Relaxed point defects in ZnGeTeO6 (P321)

Each is one defect in a periodic cell, named by the atoms that it adds and removes. Nearby atoms may have rearranged, and its site needn't be the most stable one. Unless it was free, the lattice is the bulk crystal's, which may come from another functional.

O in place of one Ge atom (Ge8O55Te9Zn9, charge -4), loosely relaxed in r2SCAN:
81
Lattice="8.4855 0 -4.5525 -4.2428 7.3487 -4.5525 4.2428 7.3487 4.5525" pbc="T T T"
O 1.444 9.01 -5.858
O 7.184 3.878 -5.81
O 4.189 4.023 -5.804
O -0.191 6.513 -5.837
O 5.749 11.639 -5.731
O 2.837 6.556 -5.621
O 4.252 8.887 -5.63
O 7.431 9.155 -5.455
O 5.528 6.288 -5.432
Zn 5.874 9.959 -4.619
Zn 5.827 4.626 -4.539
Zn 1.168 7.314 -4.519
Te 4.295 7.263 -4.54
O -0.044 8.378 -3.555
O 7.041 0.789 -3.48
O -1.323 5.565 -3.536
O 2.935 8.123 -3.483
O -3.052 8.481 -3.549
O 5.621 8.136 -3.421
O 8.497 13.126 -3.45
O 5.747 3.066 -3.323
O 8.418 3.302 -3.265
O 2.984 3.434 -3.34
O 1.43 5.689 -3.282
O 4.183 5.762 -3.322
O 1.555 10.446 -3.283
O 4.279 10.604 -3.291
O 7.214 10.813 -3.299
O 5.701 13.021 -3.274
O 7.09 5.721 -3.188
O 8.283 8.123 -3.237
O -2.293 7.883 -2.587
Ge 7.212 2.216 -2.267
Te 4.252 2.451 -2.315
Te -0.122 5.023 -2.288
Ge 2.965 9.594 -2.326
Te -0.009 9.685 -2.298
Te 8.47 9.775 -2.309
Te 4.272 12.231 -2.252
Ge 7.228 12.459 -2.252
Te 8.499 4.894 -2.191
Ge 2.872 5.087 -2.249
Ge 6.826 7.332 -2.248
O 2.837 1.596 -1.329
O 1.468 4.294 -1.279
O 7.074 8.939 -1.259
O 1.535 8.982 -1.307
O 9.91 9.018 -1.279
O 0.067 11.494 -1.347
O -0.033 1.585 -1.157
O 7.234 3.871 -1.182
O 4.175 4.041 -1.241
O 3.045 11.21 -1.234
O 5.76 11.655 -1.208
O -0.198 6.412 -1.116
O 5.608 6.524 -1.057
O 8.251 6.478 -1.15
O 11.33 6.549 -1.109
O 4.286 8.911 -1.097
O 1.388 13.899 -1.139
O 2.852 6.553 -1.045
Zn 1.589 2.783 -0.084
Zn 1.078 7.358 -0.075
Zn 5.776 4.618 0.028
Te 4.227 7.347 0
Zn 9.63 7.363 0.005
Zn 5.752 10.066 0.043
Zn 1.573 11.982 -0.024
O 4.257 5.768 1.076
O 2.859 8.122 1.08
O 5.615 8.128 1.073
O 8.251 8.208 1.195
O 1.466 10.341 1.188
O 2.953 3.441 1.266
O 1.441 5.666 1.325
O 7.118 5.725 1.261
O 4.24 10.591 1.298
Ge 2.951 9.63 2.242
Ge 2.981 5.047 2.285
Ge 6.852 7.33 2.262
Te 4.215 7.35 4.496

O in place of one Ge atom (Ge8O55Te9Zn9, charge -6), loosely relaxed in r2SCAN:
81
Lattice="8.4855 0 -4.5525 -4.2428 7.3487 -4.5525 4.2428 7.3487 4.5525" pbc="T T T"
O -0.147 6.601 -5.972
O 1.429 9.031 -5.863
O 4.17 4.1 -5.811
O 7.246 3.837 -5.74
O 2.737 6.542 -5.701
O 4.22 9.057 -5.692
O 5.729 11.688 -5.709
O 5.767 6.218 -5.598
O 7.189 9.096 -5.615
Zn 5.809 9.983 -4.581
Zn 5.846 4.635 -4.491
Zn 1.113 7.302 -4.478
Te 4.289 7.303 -4.538
O -0.811 5.417 -4.032
O -2.978 8.384 -3.575
O 7.054 0.834 -3.499
O -0.176 8.296 -3.46
O 8.416 13.153 -3.505
O 2.846 8.16 -3.442
O 5.738 3.076 -3.314
O 2.976 3.415 -3.341
O 8.396 3.401 -3.284
O 4.213 5.682 -3.281
O 5.677 8.258 -3.285
O 1.451 10.421 -3.31
O 4.201 10.626 -3.31
O 7.213 10.833 -3.304
O 5.632 12.976 -3.33
O 1.474 5.742 -3.212
O 7.102 5.818 -3.173
O 8.309 8.218 -3.233
O -2.078 5.928 -2.363
Ge 7.206 2.285 -2.275
Te 4.229 2.448 -2.31
Te -0.204 5.119 -2.29
Ge 2.886 9.597 -2.329
Te -0.093 9.697 -2.293
Te 8.484 9.841 -2.277
Ge 7.157 12.485 -2.281
Te 8.494 4.958 -2.183
Ge 2.857 5.069 -2.214
Ge 6.84 7.42 -2.205
Te 4.214 12.234 -2.249
O 2.833 1.592 -1.324
O 1.469 4.259 -1.27
O 1.44 9.028 -1.266
O 9.92 9.055 -1.263
O 2.938 11.2 -1.299
O 0.03 11.477 -1.292
O -0.025 1.548 -1.178
O 4.171 4.007 -1.205
O 7.18 3.984 -1.198
O 7.129 9.015 -1.187
O 5.695 11.629 -1.229
O 8.266 6.549 -1.136
O 11.381 6.606 -1.073
O 4.236 8.939 -1.069
O 1.377 13.915 -1.101
O -0.032 6.404 -1.003
O 2.879 6.561 -1.016
O 5.624 6.568 -1.018
Te 0.046 0.083 0.027
Zn 1.513 2.755 -0.017
Zn 5.727 4.625 0.045
Zn 1.15 7.422 0.005
Te 4.226 7.37 0.013
Zn 9.677 7.374 0.026
Zn 5.705 10.101 0.076
Zn 1.624 12.085 0.078
O 4.257 5.799 1.114
O 2.847 8.142 1.094
O 5.604 8.152 1.091
O 8.246 8.237 1.161
O 1.483 10.415 1.222
O 2.93 3.497 1.269
O 7.05 5.735 1.268
O 4.243 10.559 1.338
O 1.462 5.735 1.379
Ge 2.984 5.091 2.343
Ge 6.832 7.351 2.26
Ge 2.972 9.651 2.273

O in place of one Ge atom (Ge8O55Te9Zn9, charge +3, atomic moments summing to 2.6 μB), loosely relaxed in r2SCAN:
81
Lattice="8.4855 0 -4.5525 -4.2428 7.3487 -4.5525 4.2428 7.3487 4.5525" pbc="T T T"
O 6.878 7.063 -6.069
O 7.16 3.937 -5.928
O 4.234 4.089 -5.849
O 1.44 8.996 -5.803
O 5.742 11.685 -5.797
O 4.332 8.874 -5.678
O 5.82 6.379 -5.612
O -0.285 6.452 -5.645
O 2.943 6.579 -5.647
O 7.214 9.264 -5.601
Zn 1.15 7.364 -4.591
Zn 5.804 4.505 -4.492
Te 4.193 7.392 -4.478
Zn 5.734 10.157 -4.509
O -1.269 5.625 -3.579
O -2.902 8.272 -3.555
O 4.27 5.771 -3.478
O 5.643 8.125 -3.524
O 2.829 8.158 -3.464
O 7.107 0.776 -3.439
O -0.194 8.251 -3.375
O 8.53 13.16 -3.444
O 5.736 2.985 -3.305
O 8.415 3.262 -3.287
O 2.972 3.456 -3.284
O 1.435 5.747 -3.265
O 7.056 5.715 -3.264
O 8.227 8.17 -3.318
O 1.53 10.448 -3.323
O 4.22 10.614 -3.255
O 7.218 10.835 -3.334
O 5.658 13.072 -3.21
Te 0.015 4.804 -2.409
Te 0.001 9.887 -2.356
Ge 7.19 2.231 -2.256
Te 4.238 2.447 -2.259
Ge 2.964 5.113 -2.253
Ge 6.841 7.321 -2.256
Ge 2.949 9.606 -2.255
Te 8.47 9.796 -2.327
Ge 7.206 12.458 -2.282
Te 8.464 4.892 -2.242
Te 4.247 12.231 -2.194
O 1.376 8.932 -1.378
O 4.212 4.093 -1.256
O 7.078 8.945 -1.294
O 9.893 9.021 -1.29
O -0.043 11.492 -1.299
O 2.863 1.585 -1.189
O 7.245 3.853 -1.198
O 1.442 4.361 -1.234
O 8.219 6.478 -1.202
O 2.971 11.2 -1.204
O 5.768 11.67 -1.187
O -0.057 1.594 -1.134
O -0.392 6.438 -1.143
O 5.596 6.527 -1.097
O 2.854 6.569 -1.093
O 11.306 6.579 -1.084
O 4.262 8.9 -1.119
O 1.361 13.944 -1.039
Zn 1.482 2.757 -0.036
Zn 5.839 4.68 -0.006
Te 4.249 7.336 -0.013
Zn 9.566 7.357 0.011
Te 12.669 7.371 -0.028
Zn 5.856 10.007 -0.031
Zn 1.487 11.974 -0.025
Zn 1.17 7.416 0.077
O 4.256 5.778 1.097
O 2.848 8.098 1.051
O 5.601 8.14 1.082
O 1.477 10.326 1.146
O 2.955 3.481 1.188
O 1.389 5.692 1.25
O 4.258 10.501 1.229
O 7.102 5.752 1.343
O 8.23 8.182 1.289
Ge 2.907 5.152 2.239
Ge 2.909 9.549 2.221
Ge 6.797 7.358 2.287

O in place of one Ge atom (Ge8O55Te9Zn9, charge +1, atomic moments summing to 0.8 μB), loosely relaxed in r2SCAN:
81
Lattice="8.4855 0 -4.5525 -4.2428 7.3487 -4.5525 4.2428 7.3487 4.5525" pbc="T T T"
O 6.818 6.978 -6.168
O 7.203 3.869 -5.824
O 4.226 4.079 -5.84
O -0.227 6.529 -5.787
O 1.43 9.004 -5.83
O 5.743 11.679 -5.772
O 4.315 8.892 -5.657
O 5.716 6.35 -5.6
O 2.938 6.579 -5.647
O 7.195 9.2 -5.609
Zn 5.813 4.54 -4.498
Zn 1.054 7.407 -4.514
Te 4.21 7.38 -4.489
Zn 5.757 10.127 -4.511
O 7.145 0.784 -3.458
O -1.343 5.605 -3.458
O 4.256 5.776 -3.454
O 5.635 8.136 -3.497
O 2.852 8.157 -3.454
O -2.918 8.297 -3.522
O 8.534 13.149 -3.466
O -0.288 8.261 -3.387
O 5.749 3.006 -3.315
O 8.436 3.265 -3.268
O 2.972 3.481 -3.325
O 8.233 8.174 -3.312
O 1.535 10.423 -3.322
O 7.231 10.829 -3.33
O 5.694 13.053 -3.266
O 1.408 5.743 -3.24
O 7.059 5.717 -3.241
O 4.227 10.625 -3.247
Te -0.009 9.771 -2.386
Ge 7.195 2.237 -2.254
Te 4.23 2.453 -2.303
Te -0.031 4.845 -2.336
Ge 2.931 5.113 -2.261
Ge 6.838 7.33 -2.253
Te 8.472 9.789 -2.316
Ge 7.216 12.467 -2.284
Te 8.478 4.897 -2.231
Ge 2.937 9.62 -2.245
Te 4.262 12.27 -2.223
O 2.822 1.616 -1.304
O 4.195 4.086 -1.273
O 1.422 8.995 -1.306
O 7.069 8.955 -1.29
O 9.898 9.001 -1.282
O -0.027 11.426 -1.315
O 7.238 3.865 -1.195
O 1.443 4.354 -1.221
O 8.23 6.488 -1.2
O 3 11.248 -1.204
O 5.768 11.689 -1.204
O -0.024 1.573 -1.145
O -0.428 6.411 -1.085
O 5.592 6.535 -1.098
O 2.85 6.571 -1.08
O 11.342 6.561 -1.098
O 4.26 8.917 -1.101
O 1.391 13.926 -1.062
Zn 1.534 2.736 -0.034
Zn 5.804 4.651 0.006
Te 4.247 7.343 -0.007
Zn 9.61 7.348 0.003
Zn 1.166 7.435 0.049
Zn 5.824 10.038 -0.022
Zn 1.513 11.959 -0.036
O 4.265 5.775 1.089
O 2.859 8.106 1.072
O 5.607 8.146 1.07
O 2.957 3.483 1.201
O 8.241 8.217 1.205
O 1.485 10.34 1.19
O 4.226 10.557 1.244
O 1.405 5.699 1.273
O 7.102 5.745 1.288
Ge 2.94 5.096 2.248
Ge 2.92 9.562 2.25
Ge 6.841 7.356 2.256
Te 4.227 7.356 4.507

O in place of one Ge atom (Ge8O55Te9Zn9, charge -1, atomic moments summing to 0.9 μB), loosely relaxed in r2SCAN:
81
Lattice="8.4855 0 -4.5525 -4.2428 7.3487 -4.5525 4.2428 7.3487 4.5525" pbc="T T T"
O 6.873 7.098 -6.093
O 7.18 3.874 -5.839
O 4.219 4.075 -5.832
O -0.203 6.531 -5.811
O 1.433 9.016 -5.837
O 5.742 11.688 -5.755
O 5.673 6.384 -5.598
O 2.929 6.576 -5.646
O 4.289 8.905 -5.629
O 7.232 9.215 -5.571
Zn 5.819 4.562 -4.519
Zn 1.063 7.407 -4.508
Te 4.226 7.362 -4.499
Zn 5.773 10.099 -4.544
O -2.953 8.31 -3.561
O 7.07 0.782 -3.471
O -1.307 5.595 -3.506
O 2.866 8.145 -3.457
O 5.635 8.128 -3.482
O 8.517 13.136 -3.458
O 4.24 5.765 -3.448
O -0.214 8.257 -3.353
O 5.739 3.032 -3.321
O 8.411 3.299 -3.275
O 2.965 3.467 -3.335
O 1.42 5.739 -3.253
O 8.241 8.167 -3.298
O 1.53 10.423 -3.317
O 4.238 10.614 -3.257
O 7.219 10.823 -3.317
O 5.69 13.028 -3.269
O 7.06 5.731 -3.23
Te -0.083 4.855 -2.399
Te -0.018 9.768 -2.358
Ge 7.205 2.216 -2.281
Te 4.231 2.443 -2.317
Ge 2.895 5.097 -2.259
Ge 2.93 9.614 -2.265
Te 8.476 9.794 -2.319
Ge 7.22 12.471 -2.292
Te 8.481 4.902 -2.222
Ge 6.834 7.335 -2.247
Te 4.262 12.255 -2.224
O 2.834 1.612 -1.311
O 4.176 4.076 -1.279
O 1.444 9 -1.29
O 7.068 8.959 -1.291
O 9.89 9.005 -1.286
O 0.004 11.45 -1.315
O -0.039 1.572 -1.167
O 7.234 3.87 -1.196
O 1.4 4.353 -1.242
O 8.23 6.492 -1.187
O 3.01 11.228 -1.216
O 5.769 11.679 -1.199
O -0.439 6.429 -1.065
O 5.588 6.525 -1.101
O 2.842 6.563 -1.079
O 11.377 6.575 -1.066
O 4.262 8.901 -1.114
O 1.355 13.892 -1.135
Te 0.052 0.053 0.016
Zn 1.536 2.691 0.004
Zn 5.797 4.634 0.011
Te 4.24 7.338 -0.01
Zn 9.648 7.344 0.005
Zn 1.153 7.433 0.03
Zn 5.804 10.028 -0.014
Zn 1.539 12.007 -0.018
O 4.255 5.766 1.067
O 2.853 8.101 1.063
O 5.619 8.127 1.051
O 2.95 3.493 1.229
O 8.238 8.21 1.192
O 1.479 10.335 1.179
O 1.413 5.714 1.298
O 7.106 5.732 1.281
O 4.238 10.515 1.251
Ge 2.964 5.12 2.292
Ge 6.831 7.34 2.275
Ge 2.928 9.561 2.253

O in place of one Ge atom (Ge8O55Te9Zn9, charge -3, atomic moments summing to 0.9 μB), loosely relaxed in r2SCAN:
81
Lattice="8.4855 0 -4.5525 -4.2428 7.3487 -4.5525 4.2428 7.3487 4.5525" pbc="T T T"
O 1.445 9.002 -5.859
O 7.2 3.863 -5.8
O 4.203 4.047 -5.809
O -0.213 6.52 -5.827
O 4.285 8.869 -5.666
O 5.75 11.647 -5.733
O 2.826 6.562 -5.617
O 5.521 6.344 -5.474
O 7.389 9.161 -5.478
Zn 5.841 4.653 -4.558
Zn 5.87 9.98 -4.595
Zn 1.135 7.325 -4.501
Te 4.281 7.27 -4.533
O -2.999 8.403 -3.596
O 7.086 0.779 -3.487
O -1.297 5.534 -3.544
O 2.918 8.134 -3.49
O -0.119 8.335 -3.482
O 8.5 13.159 -3.463
O 5.609 8.142 -3.418
O 5.76 3.06 -3.324
O 8.436 3.287 -3.26
O 2.993 3.441 -3.343
O 1.439 5.691 -3.281
O 4.201 5.763 -3.335
O 1.54 10.418 -3.294
O 4.268 10.613 -3.293
O 7.225 10.837 -3.3
O 5.696 13.035 -3.267
O 7.088 5.723 -3.192
O 8.276 8.136 -3.24
O -2.226 7.763 -2.708
Ge 7.214 2.227 -2.258
Te 4.254 2.458 -2.317
Te -0.103 5.003 -2.284
Ge 2.887 5.094 -2.253
Ge 6.822 7.339 -2.25
Ge 2.971 9.594 -2.316
Te -0.004 9.709 -2.273
Te 8.474 9.787 -2.306
Te 8.499 4.894 -2.195
Te 4.263 12.239 -2.247
Ge 7.219 12.465 -2.241
O 2.839 1.607 -1.318
O 1.483 4.3 -1.279
O 1.531 8.985 -1.299
O 7.077 8.95 -1.26
O 9.914 9.015 -1.273
O 0.069 11.511 -1.346
O 7.235 3.868 -1.181
O 4.185 4.047 -1.244
O 8.242 6.477 -1.156
O 3.034 11.209 -1.239
O 5.752 11.659 -1.208
O -0.02 1.564 -1.119
O -0.207 6.403 -1.126
O 5.608 6.53 -1.054
O 11.31 6.548 -1.12
O 2.857 6.559 -1.05
O 4.286 8.913 -1.091
O 1.369 13.925 -1.094
Zn 1.586 2.817 -0.073
Zn 1.066 7.349 -0.076
Zn 5.776 4.619 0.033
Te 4.228 7.348 0.003
Zn 9.605 7.369 0.005
Zn 5.76 10.066 0.042
Zn 1.581 11.967 -0.015
O 4.253 5.768 1.08
O 2.865 8.117 1.094
O 5.61 8.127 1.087
O 8.248 8.214 1.202
O 1.473 10.339 1.194
O 2.955 3.432 1.264
O 1.435 5.664 1.312
O 7.095 5.732 1.279
O 4.259 10.564 1.32
Ge 2.952 9.621 2.249
Ge 2.968 5.04 2.267
Ge 6.848 7.344 2.267
Te 4.179 7.323 4.476

Zn in place of one O atom (Ge9O53Te9Zn10, charge +2), loosely relaxed in r2SCAN:
81
Lattice="8.4855 0 -4.5525 -4.2428 7.3487 -4.5525 4.2428 7.3487 4.5525" pbc="T T T"
O 4.198 4.051 -5.86
O 6.997 8.989 -5.853
O 7.219 3.867 -5.788
O -0.256 6.502 -5.779
O 1.406 8.988 -5.831
O 5.558 6.495 -5.637
O 2.816 6.584 -5.623
O 4.242 8.878 -5.606
Zn 6.519 12.069 -4.826
Zn 5.921 4.654 -4.465
Te 4.206 7.288 -4.525
Zn 1.077 7.368 -4.525
Zn 5.721 9.727 -4.378
O 7.064 0.744 -3.501
O 4.235 5.713 -3.476
O -2.936 8.106 -3.456
O 2.84 8.117 -3.454
O 8.384 13.053 -3.519
O 5.602 8.023 -3.436
O 8.244 8.197 -3.391
O 7.134 10.787 -3.367
O 5.731 3.005 -3.338
O 2.966 3.464 -3.32
O -1.425 5.744 -3.27
O 1.408 5.703 -3.265
O -0.318 8.199 -3.338
O 1.433 10.416 -3.333
O 4.177 10.633 -3.292
O 5.679 13.01 -3.285
O 8.489 3.203 -3.206
O 7.231 5.666 -3.192
Te 8.492 9.784 -2.361
Ge 7.17 2.23 -2.27
Te 4.221 2.459 -2.287
Ge 2.92 5.096 -2.276
Ge -1.708 7.324 -2.265
Ge 6.932 7.282 -2.278
Ge 2.877 9.608 -2.31
Te -0.069 9.784 -2.34
Te -0.019 4.909 -2.237
Te 4.192 12.251 -2.225
Te 8.602 4.823 -2.072
Ge 7.178 12.462 -2.136
O 9.934 9.017 -1.354
O 2.806 1.603 -1.274
O 4.189 4.089 -1.269
O 1.366 9.031 -1.294
O 7.106 8.959 -1.333
O -0.215 11.485 -1.336
O 7.187 3.828 -1.196
O 1.483 4.327 -1.213
O 11.337 6.45 -1.161
O -0.288 6.507 -1.217
O 8.304 6.545 -1.172
O 5.636 6.565 -1.151
O 4.248 9.001 -1.163
O 2.919 11.243 -1.242
O 5.711 11.662 -1.21
O -0.015 1.535 -1.124
O 2.884 6.575 -1.093
O 1.327 13.871 -1.112
Zn 5.839 4.656 -0.078
Te 4.294 7.433 -0.12
Zn 1.469 2.688 -0.046
Zn 1.133 7.327 -0.037
Te 12.706 7.335 -0.015
Zn 9.546 7.567 0.007
Zn 5.837 10.062 0.014
Zn 1.59 12.04 0.013
O 4.447 5.832 0.951
O 2.908 8.105 1.041
O 5.614 8.196 1.031
O 2.93 3.472 1.16
O 1.476 5.68 1.247
O 8.2 8.229 1.234
O 1.48 10.394 1.155
O 7.091 5.759 1.266
O 4.2 10.634 1.255
Ge 3.105 5.216 1.876
Ge 2.959 9.592 2.214
Ge 6.806 7.366 2.258

Zn in place of one O atom (Ge9O53Te9Zn10, charge +4), loosely relaxed in r2SCAN:
81
Lattice="8.4855 0 -4.5525 -4.2428 7.3487 -4.5525 4.2428 7.3487 4.5525" pbc="T T T"
O 7.219 3.865 -5.759
O 4.179 4.033 -5.838
O -0.251 6.491 -5.815
O 1.426 9.002 -5.82
O 7.01 9.013 -5.843
O 5.514 6.522 -5.648
O 2.782 6.621 -5.615
O 4.239 8.896 -5.613
Zn 5.744 4.597 -4.605
Zn 6.988 12.109 -4.621
Zn 1.044 7.339 -4.523
Te 4.18 7.308 -4.514
Zn 5.709 9.763 -4.403
O 7.081 0.733 -3.508
O 4.208 5.728 -3.481
O 8.394 13.051 -3.486
O 7.002 5.778 -3.356
O -2.926 8.137 -3.443
O 2.819 8.121 -3.448
O 5.552 8.086 -3.436
O 8.233 8.163 -3.362
O 1.441 10.41 -3.356
O 5.787 3.036 -3.312
O 2.982 3.465 -3.319
O -0.324 8.183 -3.33
O 4.181 10.625 -3.32
O 7.109 10.708 -3.305
O 5.7 12.966 -3.328
O 8.526 3.219 -3.215
O 1.405 5.695 -3.244
O -1.422 5.756 -3.236
Te 8.303 4.914 -2.393
Te -0.051 9.77 -2.362
Ge 7.177 2.162 -2.266
Te 4.247 2.46 -2.304
Ge 2.923 5.095 -2.259
Ge 6.819 7.381 -2.283
Ge 2.892 9.607 -2.317
Te 8.504 9.754 -2.34
Te 4.194 12.243 -2.266
Te -0.017 4.912 -2.212
Ge -1.713 7.334 -2.234
Ge 7.152 12.469 -2.043
O -0.159 11.48 -1.361
O 2.847 1.585 -1.291
O 4.213 4.088 -1.271
O 7.123 8.939 -1.285
O 9.937 8.996 -1.324
O 1.375 9.055 -1.297
O 2.933 11.238 -1.271
O 7.292 3.874 -1.198
O 1.488 4.331 -1.186
O 8.283 6.427 -1.25
O 11.329 6.418 -1.159
O -0.287 6.512 -1.183
O 5.69 11.667 -1.198
O 0.002 1.541 -1.12
O 2.863 6.57 -1.057
O 5.622 6.571 -1.149
O 4.248 9.002 -1.147
O 1.346 13.863 -1.099
Zn 1.56 2.657 -0.106
Zn 5.836 4.651 -0.061
Zn 1.139 7.416 -0.088
Te 4.277 7.439 -0.1
Te 0.019 0.006 -0.011
Zn 9.555 7.474 -0.013
Zn 1.709 12.041 0.034
Zn 5.81 10.077 0.052
O 4.429 5.831 0.957
O 5.608 8.194 1.044
O 2.882 8.093 1.065
O 2.922 3.471 1.175
O 7.095 5.763 1.23
O 8.238 8.222 1.208
O 1.475 10.392 1.18
O 4.186 10.642 1.268
O 1.42 5.592 1.351
Ge 3.12 5.189 1.898
Ge 6.825 7.362 2.236
Ge 2.962 9.595 2.233

Zn in place of one O atom (Ge9O53Te9Zn10, charge +3, atomic moments summing to 0.8 μB), loosely relaxed in r2SCAN:
81
Lattice="8.4855 0 -4.5525 -4.2428 7.3487 -4.5525 4.2428 7.3487 4.5525" pbc="T T T"
O 7.218 3.866 -5.779
O 4.198 4.04 -5.839
O -0.255 6.495 -5.797
O 1.41 8.988 -5.826
O 7 9.007 -5.847
O 5.535 6.504 -5.644
O 2.801 6.604 -5.617
O 4.239 8.887 -5.611
Zn 6.854 12.11 -4.682
Zn 5.838 4.624 -4.527
Te 4.197 7.301 -4.517
Zn 1.057 7.358 -4.522
Zn 5.71 9.753 -4.389
O 7.067 0.732 -3.506
O 4.224 5.721 -3.479
O 2.831 8.12 -3.452
O 8.363 13.037 -3.522
O -2.938 8.112 -3.444
O 5.589 8.05 -3.441
O 8.242 8.183 -3.378
O 5.746 3.011 -3.328
O 2.972 3.467 -3.318
O 1.405 5.705 -3.256
O 7.146 5.703 -3.252
O -1.425 5.751 -3.255
O -0.328 8.196 -3.334
O 1.432 10.412 -3.346
O 4.177 10.63 -3.309
O 7.118 10.736 -3.316
O 5.687 12.98 -3.308
O 8.48 3.2 -3.235
Te -0.065 9.781 -2.351
Ge 7.167 2.198 -2.271
Te 4.228 2.458 -2.291
Ge 2.921 5.097 -2.269
Ge 6.888 7.318 -2.284
Ge 2.882 9.606 -2.315
Te 8.504 9.762 -2.342
Te -0.019 4.911 -2.226
Te 8.484 4.862 -2.208
Ge -1.712 7.328 -2.247
Te 4.192 12.246 -2.247
Ge 7.164 12.457 -2.066
O -0.18 11.489 -1.356
O 2.818 1.595 -1.278
O 4.194 4.087 -1.266
O 7.118 8.943 -1.306
O 1.366 9.04 -1.297
O 9.944 9.003 -1.337
O 2.926 11.238 -1.259
O 7.209 3.839 -1.202
O 1.484 4.33 -1.203
O 11.33 6.443 -1.177
O -0.291 6.512 -1.203
O 8.293 6.51 -1.197
O 5.629 6.567 -1.154
O 4.251 9.003 -1.162
O 5.696 11.664 -1.197
O -0.005 1.539 -1.126
O 2.876 6.576 -1.081
O 1.335 13.866 -1.103
Zn 1.503 2.676 -0.075
Zn 5.833 4.654 -0.071
Zn 1.135 7.371 -0.064
Te 4.289 7.437 -0.116
Zn 9.546 7.518 0.007
Zn 5.828 10.066 0.034
Zn 1.657 12.038 0.024
O 4.441 5.833 0.951
O 2.9 8.105 1.045
O 5.611 8.196 1.036
O 2.91 3.476 1.176
O 8.212 8.226 1.226
O 1.475 10.393 1.168
O 1.458 5.672 1.252
O 7.089 5.76 1.25
O 4.195 10.64 1.258
Ge 3.103 5.215 1.87
Ge 6.813 7.364 2.247
Ge 2.962 9.595 2.217
Te 4.239 7.351 4.535

Zn in place of one Te atom (Ge9O54Te8Zn10, charge -4), loosely relaxed in r2SCAN:
81
Lattice="8.4855 0 -4.5525 -4.2428 7.3487 -4.5525 4.2428 7.3487 4.5525" pbc="T T T"
O 4.175 4.023 -5.781
O 7.184 3.965 -5.782
O -0.157 6.492 -5.784
O 7.155 8.951 -5.781
O 1.398 9.067 -5.782
O 5.701 11.586 -5.782
O 2.86 6.549 -5.583
O 5.625 6.55 -5.583
O 4.243 8.943 -5.585
Zn 5.771 4.657 -4.562
Zn 1.148 7.37 -4.561
Zn 5.808 10.016 -4.562
Te 4.242 7.347 -4.546
O 7.027 0.78 -3.382
O 4.242 5.771 -3.44
O 2.877 8.136 -3.441
O 5.607 8.135 -3.439
O -2.837 8.217 -3.383
O 8.535 13.043 -3.382
O 5.695 3.085 -3.331
O 8.396 3.276 -3.283
O 2.951 3.448 -3.324
O 1.441 5.706 -3.255
O 7.065 5.741 -3.254
O -1.36 5.785 -3.284
O -0.175 8.222 -3.33
O 8.264 8.178 -3.325
O 1.512 10.415 -3.324
O 4.22 10.594 -3.254
O 7.207 10.735 -3.33
O 5.69 12.979 -3.283
Ge 7.178 2.17 -2.334
Te 4.231 2.423 -2.323
Ge 2.929 5.085 -2.257
Ge 6.859 7.342 -2.257
Ge -1.707 7.394 -2.334
Ge 2.939 9.616 -2.257
Te -0.016 9.821 -2.321
Te 8.513 9.798 -2.322
Ge 7.258 12.477 -2.334
Te -0.011 4.925 -2.233
Te 8.467 4.874 -2.232
Te 4.271 12.242 -2.232
O 2.859 1.595 -1.285
O 4.194 4.076 -1.288
O 7.101 8.941 -1.287
O 1.434 9.026 -1.288
O 9.916 9.024 -1.284
O -0.046 11.423 -1.283
O 0.024 1.665 -1.178
O 7.196 3.878 -1.219
O 1.489 4.305 -1.214
O -0.24 6.525 -1.22
O 8.254 6.485 -1.214
O 11.273 6.536 -1.177
O 2.984 11.253 -1.213
O 5.77 11.64 -1.219
O 1.43 13.842 -1.179
O 5.598 6.545 -1.097
O 2.869 6.576 -1.097
O 4.26 8.922 -1.098
Zn 1.438 2.519 0
Zn 5.811 4.657 -0.001
Zn 1.128 7.334 -0.001
Te 4.242 7.348 0.008
Zn 9.825 7.334 0.002
Zn 5.788 10.05 0
Zn 1.463 12.189 0.001
O 4.247 5.744 1.031
O 2.851 8.145 1.031
O 5.627 8.154 1.032
O 2.96 3.463 1.213
O 1.372 5.63 1.235
O 7.165 5.721 1.235
O 8.249 8.179 1.211
O 1.519 10.401 1.212
O 4.189 10.691 1.234
Ge 2.928 5.151 2.316
Ge 6.801 7.308 2.315
Ge 2.997 9.583 2.314
Zn 4.242 7.347 4.534
